Relaxed point defects in AgGaGe2O6 (C2/c)

Each is one defect in a periodic cell, named by the atoms that it adds and removes. Nearby atoms may have rearranged, and its site needn't be the most stable one. Unless it was free, the lattice is the bulk crystal's, which may come from another functional.

One interstitial Ge atom (Ag8Ga8Ge17O48, charge +4), loosely relaxed in r2SCAN:
81
Lattice="-9.9854 0 0.0313 -1.6437 8.9597 5.2634 1.6437 8.9597 -5.2634" pbc="T T T"
O -7.572 9.703 -4.509
Ge -5.83 9.887 -4.211
Ag -3.958 7.156 -4.016
O -7.076 7.169 -3.799
Ga -8.728 8.177 -3.829
Ge -1.702 9.741 -3.7
O -0.166 6.863 -3.619
O -2.248 11.42 -3.524
O -0.026 9.655 -3.182
O -2.711 8.644 -2.766
O -5.498 9.145 -2.628
O -7.745 4.523 -2.498
O -3.305 3.628 -2.039
O -3.488 12.856 -1.966
O -8.328 8.351 -1.899
Ge -1.765 12.405 -1.897
Ge -6.585 8.089 -1.682
Ge -1.605 3.445 -1.562
Ag 0.355 6.156 -1.447
O -6.013 6.455 -1.411
Ag -4.692 10.815 -1.367
O -8.281 11.146 -1.384
Ga -4.485 5.222 -1.321
O -2.811 6.197 -1.256
Ga -4.735 14.244 -1.255
Ag 0.367 15.238 -1.317
Ge -2.424 7.894 -1.18
Ga -9.541 9.75 -1.23
O -6.18 15.462 -1.069
Ge -7.645 12.72 -1.001
Ge -7.531 3.655 -0.879
O -3.009 15.471 -0.949
O -1.315 10.979 -0.848
O -0.765 8.268 -0.659
O -5.774 3.848 -0.624
O -5.906 12.752 -0.625
O -3.675 8.675 -0.196
O -3.566 0.244 -0.101
O -6.311 8.884 -0.067
O -1.62 13.236 -0.088
O -1.339 4.314 -0.018
O -8.607 4.735 0.028
O -8.622 13.634 0.183
O -4.146 5.085 0.665
O -9.11 9.635 0.703
O -4.236 14.027 0.688
Ge -2.558 14.593 0.675
O -3.735 11.228 0.934
Ge -1.885 11.68 0.92
Ge -2.411 5.354 0.98
Ge -7.348 9.67 1.098
O -7.07 2.643 1.164
Ag -5.496 7.032 1.169
Ga -5.485 3.747 1.345
Ga -10.373 8.14 1.31
Ge -3.425 9.478 1.334
Ga -5.453 12.602 1.317
Ag -10.356 2.725 1.435
O -1.892 6.976 1.433
O -6.902 11.341 1.42
O -8.781 7.136 1.529
Ag -9.443 11.671 1.481
Ge -8.384 5.443 1.636
O -1.692 9.873 1.646
Ge -8.272 14.467 1.79
O -6.674 5.242 2.045
O -6.559 14.053 2.023
O -2.194 12.923 2.315
O -4.414 8.677 2.519
O -2.238 4.516 2.606
O -9.51 4.632 2.716
O -7.13 8.903 2.681
O -10.111 8.449 3.26
Ge -8.379 8.074 3.642
O -9.829 11.085 3.85
O -2.863 10.721 3.992
Ag -6.448 10.79 3.963
Ga -11.21 9.821 4.115
Ge -4.112 8.215 4.198
O -2.427 8.224 4.699
O -8.094 9.039 5.164

One interstitial Ge atom (Ag8Ga8Ge17O48, charge +2), loosely relaxed in r2SCAN:
81
Lattice="-9.9854 0 0.0313 -1.6437 8.9597 5.2634 1.6437 8.9597 -5.2634" pbc="T T T"
O -7.588 9.717 -4.603
Ge -5.883 9.924 -4.16
O -7.172 7.111 -4.109
Ag -3.894 7.117 -3.867
Ga -8.747 8.205 -3.929
O -0.299 7.062 -3.787
Ge -1.723 9.749 -3.623
O -2.262 11.45 -3.529
O -0.016 9.694 -3.211
O -2.767 8.739 -2.629
O -5.588 9.136 -2.583
O -7.883 4.668 -2.542
O -3.372 3.673 -2.036
O -8.335 8.313 -1.979
O -3.51 12.874 -1.977
Ge -1.784 12.444 -1.891
Ge -1.634 3.6 -1.689
O -6.064 6.412 -1.65
Ge -6.623 8.067 -1.636
O -8.168 11.061 -1.46
Ga -4.554 5.173 -1.399
Ag 0.322 6.279 -1.419
O -2.973 6.3 -1.296
Ag -4.565 10.759 -1.276
Ag 0.293 15.233 -1.314
Ga -9.535 9.766 -1.249
Ga -4.725 14.261 -1.25
Ge -7.63 12.67 -1.059
Ge -7.614 3.711 -1.027
Ge -2.487 7.965 -1.013
O -1.137 11.051 -0.96
O -6.217 15.396 -0.96
O -3.1 15.47 -0.97
O -0.78 8.316 -0.668
O -5.901 12.696 -0.66
O -5.878 3.833 -0.649
O -1.621 13.372 -0.141
O -3.589 0.278 -0.037
O -1.423 4.266 -0.044
O -8.71 4.573 0.036
O -6.302 8.595 0.026
O -3.617 8.896 -0.021
O -6.388 0.105 0.056
O -8.655 13.513 0.135
O -4.209 5.029 0.606
O -9.035 9.526 0.665
O -4.319 14.065 0.679
Ge -2.617 14.542 0.85
Ge -2.47 5.304 0.936
Ge -1.325 11.853 0.935
O -3.713 11.386 1.088
O -1.946 6.936 1.223
O -8.841 7.044 1.232
Ge -7.319 9.446 1.161
Ga -5.544 3.732 1.347
Ag -5.194 7.004 1.317
Ga -10.389 8.095 1.335
Ga -5.391 12.499 1.26
O -7.067 2.624 1.375
Ag -10.384 2.717 1.371
O -6.681 11.072 1.436
Ge -8.41 5.409 1.576
Ge -3.341 9.716 1.557
Ag -8.938 11.593 1.656
Ge -8.32 14.483 1.692
O -1.626 9.478 1.932
O -6.656 13.896 1.948
O -6.699 5.281 2.02
O -2.304 13.491 2.405
O -2.286 4.573 2.583
O -4.464 8.814 2.589
O -9.528 4.645 2.703
O -7.136 8.719 2.761
O -10.011 8.29 3.352
O -2.795 10.887 3.738
Ge -8.342 8.051 3.875
Ga -1.233 9.79 3.902
O -9.738 11.025 3.89
Ag -6.429 10.777 3.964
Ge -4.196 8.189 4.233
O -2.479 8.328 4.614

One interstitial Ge atom (Ag8Ga8Ge17O48, charge +3, atomic moments summing to 0.9 μB), loosely relaxed in r2SCAN:
81
Lattice="-9.9854 0 0.0313 -1.6437 8.9597 5.2634 1.6437 8.9597 -5.2634" pbc="T T T"
O -7.572 9.701 -4.577
Ge -5.846 9.892 -4.213
Ag -3.919 7.13 -3.963
O -7.127 7.154 -3.859
Ga -8.747 8.218 -3.873
O -0.234 6.975 -3.682
Ge -1.7 9.77 -3.703
O -2.227 11.461 -3.565
O -0.016 9.701 -3.206
O -2.748 8.742 -2.738
O -5.562 9.17 -2.607
O -0.605 13.46 -2.597
O -7.76 4.497 -2.517
O -3.337 3.66 -2.045
O -3.51 12.83 -1.984
O -8.357 8.355 -1.924
Ge -1.787 12.372 -1.876
Ge -6.624 8.092 -1.676
Ge -1.622 3.595 -1.596
Ag 0.377 6.218 -1.457
O -6.064 6.445 -1.455
O -2.903 6.261 -1.413
O -8.244 11.094 -1.368
Ga -4.518 5.243 -1.332
Ga 0.391 9.771 -1.258
Ag -4.634 10.767 -1.276
Ga -4.737 14.215 -1.265
Ag 0.329 15.246 -1.284
Ge -2.452 7.925 -1.176
O -6.185 15.41 -1.073
Ge -7.654 12.693 -1.037
Ge -7.526 3.617 -0.907
O -1.256 10.962 -0.904
O -3.056 15.468 -0.938
O -0.784 8.242 -0.664
O -5.777 3.852 -0.63
O -5.915 12.714 -0.64
O -3.547 0.283 -0.107
O -3.641 8.752 -0.149
O -1.674 13.299 -0.115
O -6.378 0.032 0.014
O -1.371 4.382 -0.015
O -8.636 4.654 -0.008
O -6.315 8.819 -0.046
O -8.619 13.623 0.144
O -4.155 5.096 0.662
O -9.1 9.572 0.702
O -4.294 14.031 0.663
Ge -2.609 14.587 0.759
O -3.545 11.251 1.033
Ge -1.721 11.832 1.034
Ge -2.434 5.311 1.068
Ge -7.353 9.606 1.111
O -7.057 2.634 1.187
Ag -5.44 7.04 1.206
Ga -5.499 3.751 1.34
Ga -5.49 12.614 1.314
Ag -10.359 2.701 1.371
O -1.94 6.941 1.417
O -8.801 7.08 1.381
Ga -10.388 8.091 1.351
Ge -3.311 9.496 1.41
O -6.865 11.275 1.433
Ag -9.341 11.614 1.502
Ge -8.399 5.411 1.584
Ge -8.313 14.465 1.757
O -1.614 9.547 1.887
O -6.684 5.235 2.013
O -6.608 14.034 2.003
O -2.29 13.275 2.317
O -4.438 8.747 2.526
O -9.509 4.57 2.662
O -7.134 8.859 2.708
O -10.035 8.308 3.357
Ge -8.326 8.064 3.755
Ag -6.424 10.794 3.946
O -2.752 10.907 3.905
O -9.687 10.975 3.88
Ga -11.209 9.797 3.986
Ge -4.155 8.191 4.185
O -2.458 8.296 4.642

O in place of one Ag atom (Ag7Ga8Ge16O49, charge -1), loosely relaxed in r2SCAN:
80
Lattice="-9.9854 0 0.0313 -1.6437 8.9597 5.2634 1.6437 8.9597 -5.2634" pbc="T T T"
O -4.743 9.007 -5.214
O -7.529 9.616 -4.599
Ge -5.853 9.815 -4.091
O -0.351 7.011 -3.988
Ag -3.765 7.198 -3.929
Ga -8.74 8.152 -3.941
Ge -1.651 9.86 -3.664
O -5.226 11.392 -3.717
O 0.051 9.616 -3.264
O -0.618 4.557 -2.606
O -5.596 8.881 -2.579
O -2.778 8.997 -2.595
O -7.935 12.552 -2.646
O -3.364 3.788 -1.994
O -8.36 8.158 -1.978
O -3.399 12.809 -1.969
Ge -1.682 12.554 -1.573
Ge -1.654 3.595 -1.522
O -3.109 6.491 -1.512
Ge -6.667 8.005 -1.47
Ag 0.349 6.256 -1.368
O -3.092 15.459 -1.429
Ga -4.589 5.283 -1.333
Ga 0.393 9.717 -1.337
Ag -4.538 10.723 -1.299
Ga -4.632 14.287 -1.332
Ag 0.384 15.249 -1.289
O -6.164 6.354 -1.225
O -1.066 10.967 -1.204
O -6.059 15.522 -1.155
Ge -7.502 3.57 -1.148
Ge -2.544 8.08 -1.053
O -7.874 10.568 -1.062
Ge -7.488 12.278 -0.909
O -5.8 3.728 -0.653
O -0.814 8.271 -0.712
O -5.804 12.789 -0.671
O -8.587 4.43 -0.064
O -8.606 13.353 -0.05
O -3.59 0.112 0.014
O -1.375 4.337 0.048
O -1.45 13.373 0.021
O -6.389 8.737 0.13
O -3.604 8.969 0.05
O -4.159 5.111 0.616
O -9.273 9.626 0.732
O -4.214 14.135 0.651
O -8.77 7.086 0.996
Ge -7.523 9.807 0.993
Ge -2.437 5.273 1.088
O -3.885 11.445 1.128
Ge -2.504 14.317 1.071
O -8.905 15.866 1.126
O -1.947 6.944 1.208
O -6.945 11.46 1.24
Ga -5.412 3.638 1.332
Ga -0.402 8.102 1.283
Ag -0.503 11.607 1.296
Ga -5.381 12.629 1.291
O -3.793 2.563 1.401
Ge -8.313 5.444 1.359
Ag -5.258 7.114 1.353
Ge -8.345 14.256 1.472
Ge -3.34 9.858 1.62
O -6.666 5.149 1.946
O -1.628 9.549 1.964
O -6.645 14.074 1.956
O -9.641 5.041 2.484
O -7.264 9.104 2.648
O -9.421 13.382 2.573
O -2.282 4.632 2.727
O -4.463 8.959 2.655
O -9.985 8.229 3.293
Ge -8.274 8.166 3.756
O -9.686 10.907 3.812
O -2.809 10.889 3.76
Ag -6.193 10.757 3.921
Ga -11.215 9.769 3.972
Ge -4.183 8.105 4.217
O -2.459 8.312 4.587

O in place of one Ag atom (Ag7Ga8Ge16O49, charge -3), loosely relaxed in r2SCAN:
80
Lattice="-9.9854 0 0.0313 -1.6437 8.9597 5.2634 1.6437 8.9597 -5.2634" pbc="T T T"
O -1.881 8.989 -5.179
O -7.528 9.705 -4.646
Ge -5.833 9.883 -4.196
Ag -3.731 7.14 -4.102
O -7.133 7.124 -4.046
Ga 1.243 8.213 -4.001
O -0.164 6.869 -3.923
Ge -1.718 9.92 -3.559
O 0.042 9.623 -3.305
O -2.773 8.66 -2.784
O -7.828 13.214 -2.666
O -0.555 4.513 -2.564
O -5.533 9.101 -2.61
O -3.302 3.806 -1.989
O -8.315 8.32 -1.986
O -3.277 12.827 -2.019
O -1.726 10.675 -1.761
Ge -6.598 8.128 -1.577
Ge -1.45 12.442 -1.598
Ge -1.624 3.619 -1.455
O -6.083 6.457 -1.515
Ga -9.531 9.873 -1.355
Ga -4.528 5.276 -1.346
Ag -9.536 6.329 -1.315
O -2.963 6.404 -1.253
Ag -4.539 10.874 -1.336
O 0.384 11.777 -1.264
Ga -4.591 14.208 -1.327
Ag -9.532 15.247 -1.301
O -6.062 15.506 -1.16
Ge -7.495 3.64 -1.141
Ge -2.505 8.089 -1.119
Ge -7.737 12.45 -1.054
O -7.465 10.669 -0.919
O -5.805 3.858 -0.689
O -0.791 8.317 -0.711
O -5.903 12.821 -0.65
O -8.617 4.494 -0.085
O -3.598 8.974 -0.045
O -1.423 13.196 0.046
O -8.433 13.686 0.041
O -1.387 4.406 0.109
O -6.345 8.655 0.101
O -4.221 5.178 0.62
O -9.16 9.575 0.636
O -4.126 14.086 0.63
Ge -7.398 9.893 0.891
O -3.989 2.442 0.981
Ge -2.497 5.426 1.026
O -3.871 11.445 1.098
Ge -2.418 14.217 1.086
O -8.966 6.832 1.249
O -6.975 2.568 1.322
Ga -5.385 3.675 1.333
Ga -10.372 8.14 1.301
Ag -10.215 11.628 1.313
Ga -5.403 12.608 1.252
Ag -5.411 7.098 1.424
O -1.961 7.054 1.357
Ge -8.43 5.192 1.549
Ge -3.327 9.845 1.513
O -6.825 11.394 1.615
Ge -8.23 14.474 1.627
O -1.607 9.663 1.909
O -6.701 5.126 1.981
O -6.514 14.124 1.969
O -7.241 8.96 2.504
O -4.412 9 2.624
O -9.373 13.503 2.586
O -2.392 4.766 2.664
O -9.993 8.306 3.279
Ge -8.261 8.144 3.67
O -9.696 10.999 3.716
O -4.749 6.534 3.802
Ga -1.227 9.827 3.912
Ag -6.208 10.701 3.928
O -2.782 10.919 3.908
Ge -4.174 8.136 4.189
O -2.435 8.292 4.558
O -8.03 9.065 5.202

O in place of one Ga atom (Ag8Ga7Ge16O49, charge -1), relaxed in r2SCAN:
80
Lattice="-9.9854 0 0.0313 -1.6437 8.9597 5.2634 1.6437 8.9597 -5.2634" pbc="T T T"
O -7.525 9.602 -4.523
Ge -5.777 9.761 -4.231
Ag -3.761 7.229 -4.005
O -7.203 7.004 -3.914
Ga 1.213 8.104 -3.925
Ge -1.636 9.927 -3.801
O -0.295 6.952 -3.701
O -5.285 11.386 -3.742
O 0.05 9.683 -3.354
O -5.518 8.862 -2.677
O -2.871 9.221 -2.743
O -7.643 13.441 -2.575
O -0.58 13.598 -2.503
O -0.569 4.454 -2.422
O -3.457 3.853 -1.926
O -8.388 8.246 -1.929
O -3.284 12.72 -1.902
Ge -1.744 3.386 -1.63
O -3.271 6.667 -1.633
Ge -6.661 8.06 -1.597
O -8.014 10.988 -1.608
Ga -4.664 5.35 -1.352
Ga 0.42 9.803 -1.371
Ge -1.605 12.622 -1.381
O -2.904 15.343 -1.354
Ge -2.604 8.242 -1.251
Ag -4.707 10.771 -1.318
O -1.076 10.987 -1.268
O -8.285 2.169 -1.213
Ga -4.455 14.267 -1.231
Ge -7.652 3.772 -1.089
O -6.198 6.441 -1.131
O -0.877 8.309 -1.038
Ge -7.432 12.509 -0.986
O -5.797 15.591 -0.994
Ag 0.169 6.574 -0.682
O -5.704 12.844 -0.65
O -5.941 3.81 -0.647
O -8.576 13.61 -0.153
O -6.356 8.971 -0.059
O -3.542 9.17 -0.053
O -1.461 4.244 -0.008
O -8.555 4.901 0.013
O -1.335 13.374 0.201
O -9.164 9.708 0.511
O -4.313 5.129 0.607
O -4.103 14.073 0.771
O -2.243 6.738 0.992
Ge -7.503 9.862 0.969
O -6.998 11.57 1.008
O -3.754 2.643 1.125
Ge -2.641 4.93 1.056
Ag -10.174 2.703 1.305
Ga -5.455 3.589 1.329
O -0.874 6.743 1.304
Ag -5.467 7.163 1.291
Ga -5.412 12.668 1.34
Ge -2.414 14.272 1.295
Ag -10.371 11.448 1.41
Ge -8.387 14.305 1.474
Ge -3.278 9.791 1.602
O -3.885 11.46 1.605
Ge -8.181 5.424 1.707
O -8.348 7.154 1.8
O -6.691 14.105 1.964
O -6.5 5.073 2.067
O -1.634 9.625 2.114
O -9.477 13.397 2.534
O -4.392 8.773 2.553
O -7.254 9.316 2.64
Ag -10.92 6.392 3.467
Ge -8.209 8.049 3.518
O -9.964 8.227 3.727
Ga -1.26 9.699 3.995
Ag -6.306 10.822 3.991
Ge -4.131 8.052 4.173
O -2.922 10.764 4.194
O -2.434 8.16 4.648
O -7.947 9.082 5.13
O -5.206 8.982 5.227

O in place of one Ga atom (Ag8Ga7Ge16O49, charge -3), loosely relaxed in r2SCAN:
80
Lattice="-9.9854 0 0.0313 -1.6437 8.9597 5.2634 1.6437 8.9597 -5.2634" pbc="T T T"
O -7.537 9.624 -4.53
Ge -5.786 9.793 -4.262
O -7.227 6.934 -4.028
Ag -3.787 7.238 -3.976
Ga 1.232 8.117 -3.95
O -0.275 6.942 -3.783
O -5.267 11.406 -3.754
Ge -1.697 9.806 -3.742
O 0.023 9.651 -3.355
O -5.548 8.865 -2.711
O -2.858 9.121 -2.62
O -0.565 4.451 -2.478
O -7.661 13.48 -2.532
O -8.344 8.253 -1.984
O -3.451 3.849 -1.938
O -3.283 12.713 -1.928
Ge -1.741 3.455 -1.583
O -3.286 6.657 -1.631
Ge -6.639 8.056 -1.591
O -7.998 10.953 -1.644
Ge -1.588 12.613 -1.453
O -2.924 15.368 -1.473
Ga 0.407 9.738 -1.361
Ag -4.696 10.779 -1.392
Ag -9.336 15.274 -1.413
Ga -4.614 5.336 -1.306
O -1.043 10.993 -1.252
Ga -4.472 14.28 -1.263
O -8.147 2.113 -1.197
O -6.187 6.421 -1.18
Ge -2.551 8.164 -1.063
O -1.188 1.909 -1.004
Ge -7.577 3.734 -1.033
O -0.821 8.291 -1.007
Ge -7.428 12.473 -1.017
O -5.845 15.571 -1.025
Ag 0.186 6.368 -0.934
O -5.71 12.833 -0.658
O -5.862 3.833 -0.62
O -3.568 9.311 -0.096
O -1.508 4.386 -0.04
O -6.343 8.898 -0.026
O -8.602 13.394 -0.041
O -3.593 17.811 0.017
O -8.548 4.745 0.082
O -1.345 13.392 0.132
O -9.119 9.74 0.513
O -4.189 5.113 0.647
O -4.099 14.082 0.711
O -2.565 7.254 0.877
Ge -7.469 9.816 1.006
O -6.911 11.491 1.045
O -3.858 2.463 1.07
Ge -2.467 5.343 1.081
Ge -2.414 14.265 1.243
Ag -10.329 2.744 1.328
Ga -5.371 3.601 1.342
Ag -5.404 7.141 1.303
Ga -5.395 12.654 1.329
O -1.223 6.676 1.381
Ag -10.325 11.503 1.382
Ge -8.373 14.26 1.501
Ge -3.287 9.834 1.585
O -3.864 11.507 1.594
Ge -8.2 5.434 1.709
O -8.38 7.155 1.778
O -6.678 14.069 1.97
O -6.503 5.08 2.057
O -1.644 9.758 2.103
O -4.421 8.895 2.595
O -9.461 13.406 2.611
O -2.235 4.58 2.685
O -7.215 9.255 2.669
Ge -8.272 8.048 3.529
O -9.992 8.302 3.645
Ga -11.206 9.725 3.998
Ag -6.263 10.778 4.01
Ge -4.139 8.057 4.158
O -2.453 8.223 4.63
O -7.94 9.062 5.151

O in place of one Ga atom (Ag8Ga7Ge16O49, charge -5), loosely relaxed in r2SCAN:
80
Lattice="-9.9854 0 0.0313 -1.6437 8.9597 5.2634 1.6437 8.9597 -5.2634" pbc="T T T"
O -1.942 8.87 -5.167
O -7.557 9.603 -4.52
Ge -5.807 9.837 -4.258
Ga 1.228 8.096 -3.95
Ag -3.769 7.256 -3.933
O -0.262 6.89 -3.767
O -5.255 11.422 -3.742
Ge -1.722 9.828 -3.628
O 0.026 9.612 -3.35
O -5.586 8.879 -2.713
O -0.571 4.386 -2.55
O -2.862 9.085 -2.536
O -7.598 13.277 -2.508
O -3.471 3.846 -1.964
O -8.342 8.201 -1.975
O -3.304 12.807 -1.982
O -3.255 6.641 -1.706
Ge -1.762 3.417 -1.624
Ge -6.635 8.064 -1.561
O -7.967 10.845 -1.611
Ge -1.587 12.719 -1.58
Ag -4.616 10.808 -1.468
O -0.999 11.094 -1.457
Ga 0.404 9.733 -1.361
Ga -4.616 14.303 -1.366
Ag -9.257 15.293 -1.43
O -3.013 15.383 -1.389
Ga -4.552 5.348 -1.237
Ag 0.107 6.342 -1.161
O -6.16 6.422 -1.233
O -8.156 2.119 -1.114
O -1.198 1.887 -0.992
Ge -7.577 3.75 -1.012
O -0.833 8.34 -0.977
Ge -7.402 12.373 -0.969
Ge -2.567 8.093 -0.911
O -5.916 15.596 -0.902
O -5.858 3.852 -0.622
O -5.692 12.802 -0.638
O -1.571 4.314 -0.082
O -3.539 9.423 -0.102
O -8.559 4.805 -0.006
O -6.346 8.875 0.019
O -8.598 13.335 -0.042
O -1.366 13.361 0.079
O -9.143 9.761 0.532
O -4.083 5.11 0.641
O -4.126 14.064 0.698
O -2.691 7.28 0.797
Ge -2.176 5.581 1.021
Ge -7.491 9.788 1.041
O -6.911 11.467 0.996
O -3.914 2.457 1.129
Ge -2.445 14.235 1.183
O -8.917 15.839 1.172
Ag -0.411 2.764 1.318
Ga -5.403 3.753 1.329
O -0.411 6.142 1.316
Ag -5.409 7.029 1.328
Ag -0.412 11.508 1.311
Ga -5.404 12.659 1.33
Ge -8.37 14.227 1.489
Ge -8.633 5.576 1.645
Ge -3.317 9.794 1.612
O -3.895 11.473 1.657
O -8.114 7.275 1.86
O -6.726 5.105 2.02
O -6.685 14.057 1.961
O -1.666 9.768 2.128
O -4.462 8.882 2.632
O -9.445 13.34 2.589
O -2.254 4.815 2.673
O -7.269 9.42 2.756
Ge -8.243 8.091 3.567
O -9.978 8.338 3.632
Ga -11.219 9.724 4.021
Ag -6.196 10.812 4.114
Ge -4.178 8.062 4.207
O -2.473 8.195 4.631
O -7.946 9.081 5.193

O in place of one Ga atom (Ag8Ga7Ge16O49, charge -2, atomic moments summing to 1 μB), loosely relaxed in r2SCAN:
80
Lattice="-9.9854 0 0.0313 -1.6437 8.9597 5.2634 1.6437 8.9597 -5.2634" pbc="T T T"
O -7.541 9.609 -4.529
Ge -5.789 9.782 -4.261
Ag -3.789 7.233 -3.984
Ga 1.223 8.102 -3.948
O -0.298 6.957 -3.753
Ge -1.674 9.843 -3.78
O -5.272 11.396 -3.761
O 0.031 9.653 -3.357
O -5.548 8.861 -2.705
O -2.87 9.144 -2.685
O -7.65 13.43 -2.583
O -0.575 4.481 -2.434
O -8.36 8.235 -1.968
O -3.458 3.859 -1.935
O -3.281 12.709 -1.914
Ge -1.749 3.451 -1.583
O -3.25 6.638 -1.558
Ge -6.648 8.078 -1.575
O -7.973 10.939 -1.624
Ga 0.424 9.764 -1.373
Ag -4.685 10.766 -1.367
Ge -1.592 12.639 -1.425
O -2.926 15.354 -1.44
Ga -4.647 5.341 -1.32
O -1.025 11.02 -1.29
Ga -4.469 14.266 -1.25
O -8.194 2.124 -1.181
O -6.193 6.441 -1.171
Ge -2.569 8.207 -1.163
Ge -7.602 3.744 -1.065
O -1.23 1.886 -1.028
O -0.847 8.309 -0.998
Ge -7.42 12.477 -1.023
O -5.853 15.541 -1.02
Ag 0.161 6.469 -0.759
O -5.701 12.819 -0.659
O -5.89 3.828 -0.64
O -3.542 9.233 -0.065
O -8.584 13.48 -0.119
O -1.502 4.346 0.001
O -8.535 4.823 0.033
O -6.342 8.938 -0.022
O -3.59 17.856 -0.016
O -1.346 13.389 0.17
O -9.138 9.725 0.51
O -4.242 5.11 0.636
O -4.106 14.086 0.739
O -2.391 7.068 1.038
Ge -7.486 9.846 1
O -3.828 2.513 1.082
Ge -2.534 5.253 1.074
O -6.951 11.534 1.053
O -8.895 15.893 1.193
Ag -10.29 2.716 1.318
Ga -5.394 3.585 1.333
Ag -5.442 7.143 1.301
Ga -5.405 12.667 1.337
Ge -2.421 14.276 1.274
O -0.993 6.642 1.389
Ag -10.356 11.478 1.382
Ge -8.382 14.268 1.468
Ge -3.285 9.83 1.598
O -3.87 11.498 1.59
Ge -8.181 5.416 1.702
O -8.363 7.143 1.776
O -6.686 14.103 1.961
O -6.494 5.064 2.054
O -1.64 9.704 2.112
O -4.414 8.843 2.565
O -9.46 13.38 2.562
O -2.249 4.689 2.742
O -7.246 9.28 2.663
Ge -8.243 8.029 3.521
Ag -10.955 6.382 3.657
O -9.98 8.273 3.678
Ga -1.247 9.72 3.986
Ag -6.281 10.797 4
Ge -4.145 8.05 4.152
O -2.455 8.202 4.625
O -7.95 9.042 5.147

O in place of one Ga atom (Ag8Ga7Ge16O49, charge -4, atomic moments summing to 0.9 μB), loosely relaxed in r2SCAN:
80
Lattice="-9.9854 0 0.0313 -1.6437 8.9597 5.2634 1.6437 8.9597 -5.2634" pbc="T T T"
O -1.944 8.846 -5.162
O -7.556 9.603 -4.523
Ge -5.806 9.817 -4.242
Ga 1.229 8.082 -3.953
Ag -3.767 7.25 -3.933
O -0.248 6.893 -3.695
O -5.257 11.404 -3.727
Ge -1.72 9.811 -3.634
O 0.029 9.609 -3.344
O -5.584 8.845 -2.715
O -0.57 4.418 -2.491
O -2.854 9.078 -2.526
O -7.59 13.266 -2.536
O -3.485 3.847 -1.963
O -8.344 8.178 -1.968
O -3.28 12.803 -1.973
O -3.275 6.624 -1.689
Ge -1.774 3.42 -1.623
O -7.942 10.836 -1.611
Ge -6.636 8.067 -1.542
Ag -4.613 10.801 -1.454
Ge -1.572 12.726 -1.537
Ga 0.419 9.741 -1.373
O -0.975 11.104 -1.438
O -2.995 15.39 -1.419
Ga -4.599 5.333 -1.265
Ga -4.57 14.297 -1.333
O -6.177 6.424 -1.199
O -8.184 2.138 -1.14
Ge -7.591 3.763 -1.059
O -1.222 1.882 -0.995
O -0.843 8.313 -0.987
Ge -7.39 12.373 -0.979
Ag 0.117 6.431 -0.91
Ge -2.595 8.083 -0.909
O -5.898 15.583 -0.914
O -5.883 3.843 -0.623
O -5.68 12.807 -0.639
O -1.577 4.309 -0.064
O -3.525 9.426 -0.087
O -8.598 13.364 -0.109
O -8.553 4.848 -0.03
O -6.34 8.894 0.025
O -1.353 13.382 0.11
O -9.148 9.739 0.519
O -4.116 5.084 0.636
O -4.106 14.076 0.708
O -2.69 7.257 0.799
Ge -2.3 5.531 0.998
Ge -7.496 9.81 1.031
O -6.925 11.491 0.992
O -3.91 2.443 1.126
O -8.932 15.838 1.084
Ge -2.43 14.244 1.232
Ag -0.416 2.749 1.316
Ga -5.403 3.704 1.335
O -0.412 6.131 1.317
Ag -5.404 7.051 1.327
Ag -0.414 11.493 1.31
Ga -5.405 12.677 1.331
Ge -8.385 14.235 1.431
Ge -3.311 9.818 1.624
Ge -8.508 5.53 1.667
O -3.877 11.501 1.66
O -8.119 7.256 1.86
O -6.693 5.084 2.028
O -6.708 14.069 1.952
O -1.66 9.746 2.141
O -4.469 8.905 2.628
O -9.456 13.364 2.552
O -2.255 4.847 2.692
O -7.285 9.423 2.744
Ag -10.919 6.424 3.581
Ge -8.218 8.084 3.568
O -9.969 8.314 3.646
Ga -11.231 9.742 4.035
Ag -6.199 10.803 4.109
Ge -4.176 8.071 4.192
O -2.47 8.182 4.622
O -7.956 9.078 5.184

O in place of one Ge atom (Ag8Ga8Ge15O49, charge -2, atomic moments summing to 1.9 μB), loosely relaxed in r2SCAN:
80
Lattice="-9.9854 0 0.0313 -1.6437 8.9597 5.2634 1.6437 8.9597 -5.2634" pbc="T T T"
O -7.725 9.447 -4.752
Ga 1.242 8.123 -3.979
O -0.4 7.13 -3.788
Ag -4.144 7.342 -3.756
Ge -1.602 9.978 -3.679
O -5.02 11.552 -3.441
O 0.084 9.796 -3.208
O -7.75 13.232 -2.694
O -5.361 8.77 -2.568
O -2.679 9.08 -2.623
O -0.696 4.652 -2.531
O -0.573 13.568 -2.456
O -7.778 4.418 -2.436
O -8.301 8.267 -1.98
O -3.387 3.788 -1.946
O -3.367 12.872 -1.853
O -3.16 6.563 -1.621
Ge -1.679 3.558 -1.533
Ge -6.577 8.056 -1.548
O -6.369 15.184 -1.52
Ag -4.692 10.562 -1.421
Ge -1.669 12.633 -1.404
Ga -4.611 5.291 -1.304
Ag -9.383 6.238 -1.294
Ga -9.558 9.787 -1.257
O -7.988 10.892 -1.34
Ga -4.659 14.272 -1.254
O -3.344 15.618 -1.321
Ag -9.494 15.226 -1.227
O -6.146 6.413 -1.066
Ge -2.509 8.117 -1.115
Ge -7.53 12.539 -1.051
O -1.039 11.067 -0.976
Ge -7.517 3.419 -0.893
O -0.784 8.287 -0.723
O -5.771 3.766 -0.563
O -5.831 12.727 -0.583
O -3.416 0.407 -0.074
O -6.35 9.006 -0.027
O -3.544 9.03 -0.003
O -6.154 17.691 -0.04
O -1.391 4.101 0.14
O -8.548 4.475 0.105
O -8.661 13.274 0.081
O -1.482 13.599 0.105
O -4.079 5.19 0.637
O -7.402 2.141 0.732
O -9.157 9.596 0.672
O -4.32 14.244 0.737
Ge -2.366 5.195 1.135
O -8.92 6.906 1.09
Ge -7.451 9.755 1.125
O -3.873 11.512 1.07
O -1.888 6.859 1.167
Ga -0.403 8.088 1.245
Ge -2.605 14.462 1.17
O -8.984 15.759 1.201
Ag -5.324 7.196 1.261
Ag -9.562 2.332 1.391
Ga -5.271 3.82 1.387
Ag -0.493 11.667 1.38
Ga -5.438 12.579 1.37
O -3.731 2.688 1.488
Ge -3.306 9.931 1.579
O -6.906 11.35 1.593
Ge -8.432 14.17 1.625
Ge -8.296 5.391 1.662
O -1.616 9.5 1.904
O -6.547 5.237 1.97
O -6.701 14.056 2.018
O -4.515 9.008 2.505
O -7.22 8.722 2.551
O -9.996 8.187 3.245
O -9.82 10.933 3.609
O -2.819 10.855 3.609
Ge -8.303 7.982 3.76
Ga -1.224 9.64 3.894
Ge -4.262 8.221 4.094
Ag -6.644 10.623 4.083
O -2.549 8.112 4.397
